Relaxed structures: Fm-3m Pt(111) on Fddd Ag2SO4(001)

13 cells of Pt(111) on 3 of Ag2SO4(001), with [13-4] along [310]; the film is strained by +1.2% and −0.3% in the plane and −0.4% along its normal. The learned potential PET-MAD placed the film on the substrate, for up to three pairs of terminations. DFT then relaxed up to 6 Å on each side of the interface, with the rest of the substrate held and the rest of the film rigid, and the same atoms of each slab alone.

The interface (Ag36O72Pt78S18), relaxed in r2SCAN+rVV10:
204
Lattice="-8.6615 -5.0776 0 8.6615 -5.0776 0 0 0 44.8" pbc="T T F"
O 2.289 -8.506 6.884
O -5.182 -6.733 6.886
O 0.593 -6.733 6.886
O -0.598 -3.429 6.884
O 5.176 -3.429 6.884
O -2.294 -1.655 6.886
S -4.33 -7.616 7.714
S 1.445 -7.616 7.714
S -1.443 -2.538 7.714
Ag -7.146 -5.847 7.807
Ag -1.372 -5.847 7.807
Ag 4.402 -5.847 7.807
Ag -4.394 -4.269 7.813
Ag 1.38 -4.269 7.813
Ag 7.154 -4.269 7.813
O 0.577 -8.482 8.588
O -3.454 -6.748 8.576
O 2.321 -6.748 8.576
O -2.311 -3.404 8.588
O 3.464 -3.404 8.588
O -0.567 -1.671 8.576
O -6.628 -5.943 10.175
O -0.854 -5.943 10.175
O 4.92 -5.943 10.175
O -4.922 -4.21 10.176
O 0.853 -4.21 10.176
O 6.627 -4.21 10.176
Ag 0.043 -8.341 10.959
Ag -2.936 -6.881 10.952
Ag 2.838 -6.881 10.952
S -5.774 -5.077 11.028
S 0 -5.077 11.028
S 5.774 -5.077 11.028
Ag -2.844 -3.263 10.959
Ag 2.93 -3.263 10.959
Ag -0.049 -1.803 10.952
O -4.93 -5.945 11.889
O 0.844 -5.945 11.889
O 6.618 -5.945 11.889
O -6.618 -4.21 11.889
O -0.844 -4.21 11.889
O 4.93 -4.21 11.889
O -0.599 -8.484 13.326
O -2.288 -6.749 13.326
O 3.487 -6.749 13.326
O -3.487 -3.407 13.326
O 2.288 -3.407 13.326
O 0.6 -1.671 13.326
S -1.444 -7.616 14.185
Ag -4.331 -5.776 14.185
Ag 1.444 -5.776 14.185
Ag 7.218 -5.776 14.185
Ag -7.218 -4.38 14.185
Ag -1.444 -4.38 14.185
Ag 4.331 -4.38 14.185
S -4.331 -2.539 14.185
S 1.444 -2.539 14.185
O -2.288 -8.484 15.043
O -0.599 -6.749 15.043
O 5.175 -6.749 15.043
O -5.175 -3.407 15.043
O 0.6 -3.407 15.043
O 2.288 -1.671 15.043
O 0.844 -9.287 16.48
O -3.731 -5.945 16.48
O 2.043 -5.945 16.48
O -2.043 -4.21 16.48
O 3.731 -4.21 16.48
O -0.844 -0.868 16.48
Ag -2.887 -8.314 17.339
Ag 2.887 -8.314 17.339
Ag 0 -6.918 17.339
S -2.887 -5.078 17.339
S 2.887 -5.078 17.339
Ag 0 -3.237 17.339
Ag -2.887 -1.841 17.339
Ag 2.887 -1.841 17.339
S 0 0 17.339
O -0.844 -9.287 18.197
O -2.043 -5.945 18.197
O 3.731 -5.945 18.197
O -3.731 -4.21 18.197
O 2.043 -4.21 18.197
O 0.844 -0.868 18.197
O 2.153 -8.479 19.664
O 0.526 -6.674 19.654
O -0.483 -3.487 19.689
O -2.084 -1.662 19.673
O -5.085 -6.69 19.988
O 5.17 -3.405 19.996
Ag 4.301 -5.758 20.351
Ag -4.19 -4.34 20.38
S 1.36 -7.554 20.535
Ag -1.55 -5.829 20.525
Ag -7.236 -5.706 20.498
Ag 7.324 -4.42 20.508
Ag 1.633 -4.292 20.531
S -1.295 -2.575 20.56
S -4.291 -7.585 20.884
O 2.258 -6.701 21.347
O 0.491 -8.35 21.438
O -2.197 -3.393 21.403
O -0.405 -1.771 21.435
O -3.398 -6.775 21.762
O 3.472 -3.313 21.759
O 4.875 -6.111 22.47
O -4.87 -3.95 22.465
O -6.5 -5.759 22.821
O -1.036 -5.631 22.846
O 6.561 -4.351 22.807
O 1.157 -4.48 22.859
S 5.804 -5.47 23.408
S -5.772 -4.615 23.412
S 0.048 -5.041 23.632
Ag 2.936 -6.491 23.912
O 1.962 -8.7 23.985
Ag -2.878 -3.646 23.954
O -1.953 -1.411 23.972
Ag -0.352 -8.655 24.213
Ag -2.831 -6.997 24.224
Ag 2.888 -3.053 24.205
Ag 0.371 -1.418 24.194
O 0.61 -6.139 24.508
O -4.864 -5.165 24.498
O 4.917 -4.89 24.495
O -0.528 -3.927 24.471
Pt 1.018 -9.13 26.643
Pt -1.666 -8.31 26.591
Pt -4.322 -7.545 26.594
Pt 3.031 -7.141 26.64
Pt 0.332 -6.375 26.636
Pt -2.338 -5.575 26.617
Pt 5.026 -5.189 26.601
Pt -4.99 -4.805 26.611
Pt 2.37 -4.424 26.625
Pt -0.325 -3.611 26.631
Pt -3.001 -2.85 26.641
Pt 1.704 -1.718 26.581
Pt -0.973 -0.88 26.626
Pt -0.527 -9.491 28.89
Pt 1.49 -7.555 28.894
Pt -1.153 -6.76 28.879
Pt 6.138 -6.373 28.875
Pt -3.834 -6.002 28.904
Pt 3.498 -5.594 28.887
Pt -6.52 -5.227 28.883
Pt 0.843 -4.809 28.902
Pt -1.848 -4.049 28.89
Pt 5.488 -3.633 28.891
Pt -4.53 -3.294 28.89
Pt 2.83 -2.851 28.884
Pt 0.143 -2.098 28.873
Pt -0.05 -7.951 31.12
Pt -2.7 -7.169 31.117
Pt 4.606 -6.79 31.108
Pt -5.38 -6.382 31.121
Pt 1.953 -5.997 31.121
Pt -0.712 -5.208 31.126
Pt 6.607 -4.834 31.114
Pt -3.38 -4.434 31.128
Pt 3.947 -4.046 31.124
Pt -6.058 -3.66 31.123
Pt 1.278 -3.258 31.119
Pt -1.395 -2.478 31.116
Pt 0.609 -0.538 31.111
Pt 1.069 -9.126 33.344
Pt -1.596 -8.345 33.344
Pt -4.261 -7.564 33.344
Pt 3.068 -7.173 33.344
Pt 0.403 -6.392 33.344
Pt -2.263 -5.611 33.344
Pt 5.066 -5.221 33.344
Pt -4.928 -4.83 33.344
Pt 2.401 -4.439 33.344
Pt -0.264 -3.658 33.344
Pt -2.929 -2.877 33.344
Pt 1.735 -1.705 33.344
Pt -0.93 -0.924 33.344
Pt -0.487 -9.518 35.582
Pt 1.511 -7.565 35.582
Pt -1.154 -6.784 35.582
Pt 6.175 -6.394 35.582
Pt -3.819 -6.003 35.582
Pt 3.51 -5.612 35.582
Pt -6.484 -5.222 35.582
Pt 0.845 -4.831 35.582
Pt -1.82 -4.05 35.582
Pt 5.509 -3.659 35.582
Pt -4.485 -3.269 35.582
Pt 2.844 -2.878 35.582
Pt 0.179 -2.097 35.582
Pt -0.044 -7.954 37.858
Pt -2.709 -7.173 37.858
Pt 4.62 -6.782 37.858
Pt -5.374 -6.392 37.858
Pt 1.955 -6.001 37.858
Pt -0.71 -5.22 37.858
Pt 6.619 -4.829 37.858
Pt -3.375 -4.439 37.858
Pt 3.954 -4.048 37.858
Pt -6.04 -3.658 37.858
Pt 1.289 -3.267 37.858
Pt -1.376 -2.486 37.858
Pt 0.622 -0.533 37.858

The strained slab of Fm-3m Pt(111) alone (Pt78), relaxed in r2SCAN+rVV10:
78
Lattice="-8.6615 -5.0776 0 8.6615 -5.0776 0 0 0 25.6" pbc="T T F"
Pt 1.067 -9.103 7.17
Pt -1.598 -8.324 7.17
Pt -4.263 -7.543 7.169
Pt 3.066 -7.152 7.17
Pt 0.401 -6.37 7.17
Pt -2.264 -5.591 7.169
Pt 5.064 -5.2 7.169
Pt -4.93 -4.808 7.169
Pt 2.401 -4.417 7.169
Pt -0.264 -3.637 7.17
Pt -2.93 -2.856 7.17
Pt 1.733 -1.684 7.17
Pt -0.932 -0.902 7.171
Pt -0.498 -9.509 9.446
Pt 1.501 -7.555 9.448
Pt -1.165 -6.776 9.447
Pt 6.164 -6.385 9.446
Pt -3.829 -5.994 9.445
Pt 3.499 -5.603 9.446
Pt -6.495 -5.212 9.447
Pt 0.834 -4.822 9.446
Pt -1.831 -4.041 9.446
Pt 5.498 -3.651 9.446
Pt -4.496 -3.259 9.447
Pt 2.833 -2.868 9.447
Pt 0.168 -2.087 9.447
Pt -0.067 -7.959 11.682
Pt -2.733 -7.178 11.682
Pt 4.598 -6.785 11.682
Pt -5.395 -6.394 11.682
Pt 1.932 -6.005 11.682
Pt -0.734 -5.225 11.682
Pt 6.596 -4.834 11.681
Pt -3.397 -4.441 11.682
Pt 3.931 -4.051 11.681
Pt -6.062 -3.66 11.683
Pt 1.266 -3.271 11.682
Pt -1.399 -2.49 11.681
Pt 0.601 -0.537 11.682
Pt 1.037 -9.136 13.917
Pt -1.628 -8.355 13.917
Pt -4.293 -7.574 13.917
Pt 3.036 -7.184 13.917
Pt 0.371 -6.402 13.917
Pt -2.294 -5.621 13.917
Pt 5.035 -5.231 13.917
Pt -4.959 -4.84 13.917
Pt 2.37 -4.449 13.917
Pt -0.295 -3.668 13.917
Pt -2.961 -2.887 13.917
Pt 1.703 -1.715 13.917
Pt -0.962 -0.934 13.917
Pt -0.519 -9.528 16.154
Pt 1.48 -7.575 16.154
Pt -1.185 -6.794 16.154
Pt 6.144 -6.404 16.154
Pt -3.85 -6.013 16.154
Pt 3.478 -5.622 16.154
Pt -6.516 -5.232 16.154
Pt 0.813 -4.841 16.154
Pt -1.852 -4.06 16.154
Pt 5.477 -3.67 16.154
Pt -4.517 -3.279 16.154
Pt 2.812 -2.888 16.154
Pt 0.147 -2.107 16.154
Pt -0.076 -7.964 18.431
Pt -2.741 -7.183 18.431
Pt 4.588 -6.793 18.431
Pt -5.406 -6.402 18.431
Pt 1.923 -6.011 18.431
Pt -0.742 -5.23 18.431
Pt 6.587 -4.84 18.431
Pt -3.407 -4.449 18.431
Pt 3.922 -4.059 18.431
Pt -6.072 -3.668 18.431
Pt 1.257 -3.277 18.431
Pt -1.408 -2.496 18.431
Pt 0.591 -0.543 18.431
